Relaxed crystal structures

LiVMoO6 (R3), relaxed in r2SCAN:
{"group": "R3", "cell": {"a": 5.051, "c": 13.398}, "sites": [["Li", "3a", 0, 0, 0.275], ["Mo", "3a", 0, 0, -0.0029], ["V", "3a", 0, 0, 0.5025], ["O", "9b", 0.0728, 0.3408, 0.056], ["O", "9b", 0.6765, 0.9557, 0.5574]]}

LiVO3 (R-3c), relaxed in r2SCAN:
{"group": "R-3c", "cell": {"a": 4.973, "c": 12.732}, "sites": [["Li", "6a", 0, 0, 0.25], ["V", "6b", 0, 0, 0], ["O", "18e", 0.3943, 0, 0.25]]}
